Relaxed surfaces of CdCa3S4 (Pm-3m)

Miller indices refer to the conventional cell with roughly a = 5.6 Å. A slab's termination, or an adsorbate's site, needn't be the most stable one. Unless it was free, the lattice is the bulk crystal's, which may come from another functional.

A (100) slab (18 Ca, 6 Cd and 24 S atoms), relaxed in r2SCAN with the first 16 atoms held:
48
Lattice="7.9757 0 0 0 7.9757 0 0 0 29.1191" pbc="T T F"
S 0 0 13.15
S 3.988 0 13.15
Ca 1.994 1.994 13.15
Ca 5.982 1.994 13.15
S 0 3.988 13.15
S 3.988 3.988 13.15
Ca 1.994 5.982 13.15
Ca 5.982 5.982 13.15
Cd 0 0 15.969
Ca 3.988 0 15.969
S 1.994 1.994 15.969
S 5.982 1.994 15.969
Ca 0 3.988 15.969
Cd 3.988 3.988 15.969
S 1.994 5.982 15.969
S 5.982 5.982 15.969
S 3.988 0 7.438
S 0 3.988 7.438
S 0 0 7.551
Ca 1.994 1.994 7.599
Ca 5.982 1.993 7.599
S 3.988 3.988 7.551
Ca 1.993 5.982 7.599
Ca 5.981 5.981 7.599
Cd 0 0 10.28
Ca 3.988 0 10.321
S 1.994 1.994 10.341
S 5.982 1.994 10.341
Ca 0 3.988 10.321
Cd 3.988 3.988 10.28
S 1.994 5.982 10.341
S 5.982 5.982 10.341
S 0 0 18.67
S 3.988 3.988 18.67
S 3.988 0 18.847
Ca 1.976 1.976 18.809
Ca 5.964 2.012 18.809
S 0 3.988 18.847
Ca 2.012 5.964 18.809
Ca 6 6 18.809
Cd 0 0 21.387
Cd 3.988 3.988 21.387
Ca 3.988 0 21.645
Ca 0 3.988 21.645
S 1.735 1.735 21.692
S 5.723 2.253 21.692
S 2.253 5.723 21.692
S 6.241 6.241 21.692

A (110) slab (9 Ca, 3 Cd and 12 S atoms), relaxed in r2SCAN:
24
Lattice="5.6397 0 0 0 7.9757 0 0 0 26.9835" pbc="T T F"
S 0 5.802 7.591
Ca 2.82 5.852 7.729
Ca 0 7.871 9.506
S 2.82 7.923 9.451
S 2.82 3.981 9.57
Cd 0 4.252 9.67
Ca 2.82 1.976 11.409
S 0 2.051 11.367
Ca 2.82 5.989 11.535
S 0 6.088 11.62
Cd 0 0.121 13.492
S 2.82 0.062 13.492
Ca 0 3.957 13.492
S 2.82 3.953 13.492
Ca 2.82 5.989 15.449
S 0 6.088 15.363
Ca 2.82 1.976 15.575
S 0 2.051 15.616
Cd 0 4.252 17.313
S 2.82 3.981 17.414
Ca 0 7.871 17.477
S 2.82 7.923 17.533
Ca 2.82 5.852 19.255
S 0 5.802 19.392

A (310) slab (18 Ca, 6 Cd and 24 S atoms), relaxed in r2SCAN with the first 20 atoms held:
48
Lattice="5.6397 0 0 0 17.8342 0 0 0 27.5039" pbc="T T F"
S 0 4.459 11.969
Ca 2.82 4.459 11.969
S 0 13.376 11.969
Ca 2.82 13.376 11.969
Cd 0 1.783 12.86
S 2.82 1.783 12.86
Ca 0 10.7 12.86
S 2.82 10.7 12.86
S 0 8.025 13.752
Ca 2.82 8.025 13.752
S 0 16.942 13.752
Ca 2.82 16.942 13.752
Ca 0 5.35 14.644
S 2.82 5.35 14.644
Cd 0 14.267 14.644
S 2.82 14.267 14.644
S 0 2.675 15.535
Ca 2.82 2.675 15.535
S 0 11.592 15.535
Ca 2.82 11.592 15.535
S 2.82 17.623 7.552
Cd 0 17.419 7.968
S 0 14.881 8.418
Ca 2.82 15.002 8.398
S 2.82 12.371 9.296
Cd 0 12.347 9.532
Ca 2.82 0.726 10.107
S 0 0.883 10.201
S 0 9.739 10.161
Ca 2.82 9.748 10.2
S 2.82 7.084 11.058
Ca 0 16.007 11.081
S 2.82 16.001 11.087
Cd 0 7.126 11.307
Ca 0 0.004 16.338
S 2.82 8.996 16.415
S 2.82 0.049 16.497
Cd 0 8.982 16.541
S 0 15.185 17.248
Ca 2.82 15.174 17.224
S 0 6.397 17.295
Ca 2.82 6.462 17.324
Ca 0 12.55 18.11
S 2.82 12.574 18.262
Ca 2.82 9.896 19.045
S 0 9.959 19.135
Ca 0 7.352 19.818
S 2.82 7.257 19.979

A (210) slab (15 Ca, 5 Cd and 20 S atoms), relaxed in r2SCAN with the first 16 atoms held:
40
Lattice="5.6397 0 0 0 12.6107 0 0 0 28.8917" pbc="T T F"
Cd 0 2.522 12.554
S 2.82 2.522 12.554
S 0 8.827 12.554
Ca 2.82 8.827 12.554
S 0 0 13.815
Ca 2.82 0 13.815
Ca 0 6.305 13.815
S 2.82 6.305 13.815
S 0 3.783 15.076
Ca 2.82 3.783 15.076
Cd 0 10.089 15.076
S 2.82 10.089 15.076
Ca 0 1.261 16.337
S 2.82 1.261 16.337
S 0 7.566 16.337
Ca 2.82 7.566 16.337
S 2.82 12.455 7.581
Cd 0 12.307 8.02
S 0 9.85 8.809
Ca 2.82 9.98 8.776
Ca 2.82 1.114 9.992
S 2.82 7.506 10.029
S 0 1.27 10.061
Cd 0 7.526 10.258
S 0 5.054 11.259
Ca 2.82 5.109 11.335
Ca 0 11.318 11.307
S 2.82 11.309 11.308
S 0 11.307 17.515
Ca 2.82 11.264 17.49
S 2.82 5.102 17.568
Cd 0 5.076 17.654
S 0 2.628 18.814
Ca 2.82 2.71 18.831
Ca 0 8.836 18.764
S 2.82 8.889 18.913
Ca 2.82 6.339 20.049
S 0 6.41 20.112
Ca 0 3.937 21.171
S 2.82 3.866 21.348
